Relaxed crystal structures

Hf2Ge2AsTe (P4mm), relaxed in r2SCAN:
{"group": "P4mm", "cell": {"a": 3.747, "c": 8.481}, "sites": [["Ge", "2c", 0.5, 0, 0], ["Hf", "1a", 0, 0, 0.2582], ["As", "1b", 0.5, 0.5, 0.366], ["Te", "1a", 0, 0, 0.6096], ["Hf", "1b", 0.5, 0.5, 0.7474]]}

Hf4Ge2Si4SbTe (Amm2), relaxed in r2SCAN:
{"group": "Amm2", "cell": {"a": 3.717, "b": 3.733, "c": 32.178}, "sites": [["Ge", "2b", 0.5, 0, 0.4731], ["Hf", "2a", 0, 0, 0.9504], ["Si", "2b", 0.5, 0, 0.885], ["Si", "2a", 0, 0, 0.3851], ["Hf", "2b", 0.5, 0, 0.3211], ["Te", "2a", 0, 0, 0.7828], ["Ge", "2a", 0, 0, 0.5286], ["Hf", "2b", 0.5, 0, 0.0506], ["Si", "2a", 0, 0, 0.1164], ["Si", "2b", 0.5, 0, 0.6163], ["Hf", "2a", 0, 0, 0.6807], ["Sb", "2b", 0.5, 0, 0.2163]]}

Hf6Ge4Si4SbTe (Pmm2), relaxed in r2SCAN:
{"group": "Pmm2", "cell": {"a": 3.751, "b": 3.768, "c": 20.865}, "sites": [["Hf", "1a", 0, 0, 0.0522], ["Si", "1d", 0.5, 0.5, 0.0817], ["Si", "1b", 0, 0.5, 0.1553], ["Hf", "1c", 0.5, 0, 0.1906], ["Ge", "1a", 0, 0, 0.2948], ["Ge", "1d", 0.5, 0.5, 0.2957], ["Hf", "1b", 0, 0.5, 0.3979], ["Sb", "1c", 0.5, 0, 0.4518], ["Te", "1b", 0, 0.5, 0.551], ["Hf", "1c", 0.5, 0, 0.6083], ["Ge", "1a", 0, 0, 0.7095], ["Ge", "1d", 0.5, 0.5, 0.7098], ["Hf", "1b", 0, 0.5, 0.8137], ["Si", "1c", 0.5, 0, 0.8498], ["Si", "1a", 0, 0, 0.9232], ["Hf", "1d", 0.5, 0.5, 0.9526]]}

Hf4Ge2SbTe (Amm2), relaxed in r2SCAN:
{"group": "Amm2", "cell": {"a": 3.815, "b": 3.749, "c": 23.673}, "sites": [["Ge", "2a", 0, 0, 0.5382], ["Hf", "2b", 0.5, 0, 0.0661], ["Hf", "2a", 0, 0, 0.6501], ["Sb", "2b", 0.5, 0, 0.1957], ["Ge", "2b", 0.5, 0, 0.467], ["Hf", "2a", 0, 0, 0.938], ["Hf", "2b", 0.5, 0, 0.3552], ["Te", "2a", 0, 0, 0.8069]]}

Hf8Ge4Si6SbTe (Amm2), relaxed in r2SCAN:
{"group": "Amm2", "cell": {"a": 3.751, "b": 3.735, "c": 51.725}, "sites": [["Si", "2a", 0, 0, 0.0149], ["Si", "2b", 0.5, 0, 0.9853], ["Hf", "2b", 0.5, 0, 0.5275], ["Hf", "2a", 0, 0, 0.4727], ["Hf", "2a", 0, 0, 0.0672], ["Si", "2b", 0.5, 0, 0.5796], ["Si", "2b", 0.5, 0, 0.1092], ["Hf", "2a", 0, 0, 0.6239], ["Ge", "2a", 0, 0, 0.1661], ["Ge", "2b", 0.5, 0, 0.6662], ["Hf", "2b", 0.5, 0, 0.2077], ["Sb", "2a", 0, 0, 0.7297], ["Hf", "2b", 0.5, 0, 0.933], ["Si", "2a", 0, 0, 0.4207], ["Si", "2a", 0, 0, 0.8911], ["Hf", "2b", 0.5, 0, 0.3762], ["Ge", "2b", 0.5, 0, 0.8342], ["Ge", "2a", 0, 0, 0.3341], ["Hf", "2a", 0, 0, 0.7931], ["Te", "2b", 0.5, 0, 0.2698]]}

Hf10Ge4Si8SbTe (Pmm2), relaxed in r2SCAN:
{"group": "Pmm2", "cell": {"a": 3.739, "b": 3.736, "c": 30.762}, "sites": [["Hf", "1a", 0, 0, 0.0335], ["Si", "1d", 0.5, 0.5, 0.0546], ["Si", "1b", 0, 0.5, 0.1048], ["Hf", "1c", 0.5, 0, 0.1259], ["Hf", "1b", 0, 0.5, 0.1926], ["Si", "1c", 0.5, 0, 0.2136], ["Si", "1a", 0, 0, 0.2633], ["Hf", "1d", 0.5, 0.5, 0.2879], ["Ge", "1c", 0.5, 0, 0.3594], ["Ge", "1b", 0, 0.5, 0.3588], ["Hf", "1a", 0, 0, 0.4288], ["Sb", "1d", 0.5, 0.5, 0.4659], ["Te", "1a", 0, 0, 0.5335], ["Hf", "1d", 0.5, 0.5, 0.5727], ["Ge", "1c", 0.5, 0, 0.6415], ["Ge", "1b", 0, 0.5, 0.6418], ["Hf", "1a", 0, 0, 0.7123], ["Si", "1d", 0.5, 0.5, 0.7373], ["Si", "1c", 0.5, 0, 0.787], ["Hf", "1b", 0, 0.5, 0.8078], ["Hf", "1c", 0.5, 0, 0.8745], ["Si", "1b", 0, 0.5, 0.8956], ["Si", "1a", 0, 0, 0.9458], ["Hf", "1d", 0.5, 0.5, 0.9669]]}

Hf10Ge4Si8SbTe (Pmmn), relaxed in r2SCAN:
{"group": "Pmmn", "origin": 1, "cell": {"a": 3.721, "b": 3.719, "c": 63.216}, "sites": [["Sb", "2a", 0, 0, 0.015], ["Hf", "2a", 0, 0, 0.9652], ["Ge", "2b", 0, 0.5, 0.0682], ["Ge", "2b", 0, 0.5, 0.9316], ["Hf", "2a", 0, 0, 0.1031], ["Si", "2a", 0, 0, 0.8849], ["Si", "2b", 0, 0.5, 0.1394], ["Hf", "2b", 0, 0.5, 0.8503], ["Hf", "2b", 0, 0.5, 0.182], ["Si", "2b", 0, 0.5, 0.8076], ["Si", "2a", 0, 0, 0.2169], ["Hf", "2a", 0, 0, 0.7728], ["Hf", "2a", 0, 0, 0.2596], ["Si", "2a", 0, 0, 0.7301], ["Si", "2b", 0, 0.5, 0.7056], ["Hf", "2b", 0, 0.5, 0.3047], ["Hf", "2b", 0, 0.5, 0.6629], ["Si", "2b", 0, 0.5, 0.3474], ["Si", "2a", 0, 0, 0.3716], ["Hf", "2a", 0, 0, 0.6161], ["Ge", "2b", 0, 0.5, 0.4184], ["Ge", "2b", 0, 0.5, 0.5816], ["Hf", "2a", 0, 0, 0.4519], ["Te", "2a", 0, 0, 0.5266]]}
